Relaxed structures: Ta7Rh6

Films of Ta7Rh6 with (10-11) faces were cut to different thicknesses. Each has the bulk's composition, and bare surfaces. The in-plane lattice was held at the bulk's, and all atoms relaxed.

The (10-11) surface of Ta7Rh6 (R-3m), 4.4 Å film, relaxed in r2SCAN:
13
Lattice="9.3772 -0.0062 0 -1.4418 5.0023 0 0 0 16.9894" pbc="T T F"
Rh 5.957 1.717 6.679
Ta 4.444 3.99 6.932
Ta 7.133 4.765 7.207
Ta 3.805 1.097 7.969
Rh 1.039 1.62 8.003
Rh 0.3 4.184 8.003
Ta 7.937 2.288 8.495
Rh 6.197 0.397 8.986
Rh 5.458 2.962 8.986
Ta 2.692 3.485 9.021
Ta 7.3 4.813 9.782
Ta 2.053 0.592 10.057
Rh 0.54 2.865 10.311

The (10-11) surface of Ta7Rh6 (R-3m), 4.4 Å film, relaxed in PBEsol:
13
Lattice="9.3439 0.0001 0 -1.4334 4.9731 0 0 0 16.9894" pbc="T T F"
Rh 5.949 1.715 6.706
Ta 4.425 3.969 6.937
Ta 7.101 4.74 7.208
Ta 3.789 1.092 7.978
Rh 1.031 1.609 7.992
Rh 0.296 4.16 7.992
Ta 7.911 2.28 8.495
Rh 6.181 0.4 8.997
Rh 5.446 2.951 8.997
Ta 2.688 3.468 9.011
Ta 7.287 4.793 9.782
Ta 2.052 0.591 10.053
Rh 0.528 2.845 10.283

The (10-11) surface of Ta7Rh6 (R-3m), 8.8 Å film, relaxed in r2SCAN:
26
Lattice="9.3772 -0.0062 0 -1.4418 5.0023 0 0 0 21.4092" pbc="T T F"
Rh 5.786 1.668 6.613
Ta 4.379 3.971 6.898
Ta 7.084 4.751 7.232
Ta 3.688 1.063 7.977
Rh 1.098 1.64 8.055
Rh 0.36 4.198 8.055
Ta 7.928 2.285 8.305
Rh 6.213 0.42 8.938
Rh 5.483 2.952 8.938
Ta 2.717 3.492 9.294
Ta 7.305 4.814 9.987
Rh 0.243 2.779 10.249
Ta 2.022 0.583 10.454
Ta 4.477 1.29 10.955
Rh 4.814 4.096 11.16
Ta 7.13 2.055 11.422
Ta 2.34 3.383 12.115
Rh 0.286 1.454 12.471
Rh -0.426 3.924 12.471
Ta 6.507 4.584 13.104
Rh 5.401 0.233 13.354
Ta 2.811 0.81 13.433
Rh 4.697 2.677 13.354
Ta 7.35 2.119 14.177
Ta 0.678 2.904 14.511
Rh 0.713 0.206 14.797

The (10-11) surface of Ta7Rh6 (R-3m), 8.8 Å film, relaxed in PBEsol:
26
Lattice="9.3439 0.0001 0 -1.4334 4.9731 0 0 0 21.4092" pbc="T T F"
Rh 5.798 1.671 6.65
Ta 4.338 3.943 6.923
Ta 7.043 4.723 7.26
Ta 3.677 1.06 7.99
Rh 1.106 1.634 8.062
Rh 0.372 4.178 8.062
Ta 7.911 2.28 8.287
Rh 6.198 0.428 8.959
Rh 5.475 2.937 8.959
Ta 2.724 3.478 9.309
Ta 7.286 4.793 10.011
Rh 0.241 2.762 10.243
Ta 2.015 0.581 10.452
Ta 4.462 1.286 10.957
Rh 4.803 4.077 11.167
Ta 7.101 2.047 11.398
Ta 2.32 3.362 12.1
Rh 0.279 1.439 12.45
Rh -0.431 3.903 12.45
Ta 6.476 4.56 13.122
Rh 5.371 0.233 13.347
Rh 4.671 2.662 13.347
Ta 2.8 0.807 13.419
Ta 7.344 2.117 14.149
Ta 0.706 2.897 14.486
Rh 0.679 0.196 14.759

The (10-11) surface of Ta7Rh6 (R-3m), 13.3 Å film, relaxed in r2SCAN:
39
Lattice="9.3772 -0.0062 0 -1.4418 5.0023 0 0 0 25.829" pbc="T T F"
Rh 5.749 1.657 6.578
Ta 4.347 3.962 6.88
Ta 7.064 4.745 7.208
Ta 3.675 1.059 7.991
Rh 1.107 1.64 8.057
Rh 0.368 4.203 8.057
Ta 7.916 2.282 8.265
Rh 6.2 0.421 8.902
Rh 5.473 2.943 8.902
Ta 2.701 3.487 9.323
Ta 7.318 4.818 9.942
Rh 0.241 2.778 10.245
Ta 2.013 0.58 10.507
Ta 4.464 1.287 10.979
Rh 4.764 4.082 11.095
Ta 7.156 2.063 11.332
Ta 2.276 3.365 12.188
Rh 0.284 1.457 12.473
Rh -0.426 3.92 12.473
Ta 6.497 4.582 12.914
Rh 5.485 0.247 13.356
Rh 4.775 2.71 13.356
Ta 2.783 0.802 13.641
Ta 7.28 2.098 14.497
Rh 0.295 0.085 14.734
Ta 0.595 2.88 14.85
Ta 3.046 3.587 15.322
Rh 4.818 1.389 15.584
Ta 5.676 4.345 15.887
Ta 2.358 0.68 16.506
Rh 8.963 1.218 16.927
Rh 8.236 3.74 16.927
Ta 6.52 1.879 17.564
Rh 3.952 2.527 17.772
Ta 1.384 3.108 17.838
Rh 3.249 4.967 17.772
Ta 5.93 4.418 18.621
Ta 0.712 0.205 18.949
Rh -0.691 2.51 19.251

The (10-11) surface of Ta7Rh6 (R-3m), 13.3 Å film, relaxed in PBEsol:
39
Lattice="9.3439 0.0001 0 -1.4334 4.9731 0 0 0 25.829" pbc="T T F"
Rh 5.769 1.663 6.625
Ta 4.31 3.935 6.912
Ta 7.023 4.717 7.249
Ta 3.664 1.056 8.012
Rh 1.107 1.632 8.078
Rh 0.372 4.181 8.078
Ta 7.897 2.276 8.272
Rh 6.181 0.427 8.933
Rh 5.46 2.928 8.933
Ta 2.701 3.471 9.337
Ta 7.301 4.798 9.978
Rh 0.241 2.763 10.255
Ta 2.01 0.579 10.515
Ta 4.454 1.284 10.993
Rh 4.742 4.06 11.109
Ta 7.129 2.055 11.338
Ta 2.269 3.347 12.187
Rh 0.29 1.45 12.472
Rh -0.416 3.9 12.472
Ta 6.477 4.56 12.914
Rh 5.46 0.247 13.357
Rh 4.753 2.697 13.357
Ta 2.774 0.8 13.642
Ta 7.259 2.092 14.491
Rh 0.301 0.087 14.72
Ta 0.59 2.863 14.836
Ta 3.034 3.568 15.314
Rh 4.803 1.384 15.574
Ta 5.653 4.322 15.851
Ta 2.343 0.675 16.492
Rh 8.928 1.219 16.896
Rh 8.207 3.72 16.896
Ta 6.491 1.871 17.557
Rh 3.937 2.515 17.751
Ta 1.38 3.091 17.817
Rh 3.238 4.939 17.751
Ta 5.931 4.403 18.58
Ta 0.733 0.211 18.917
Rh 8.618 2.484 19.204
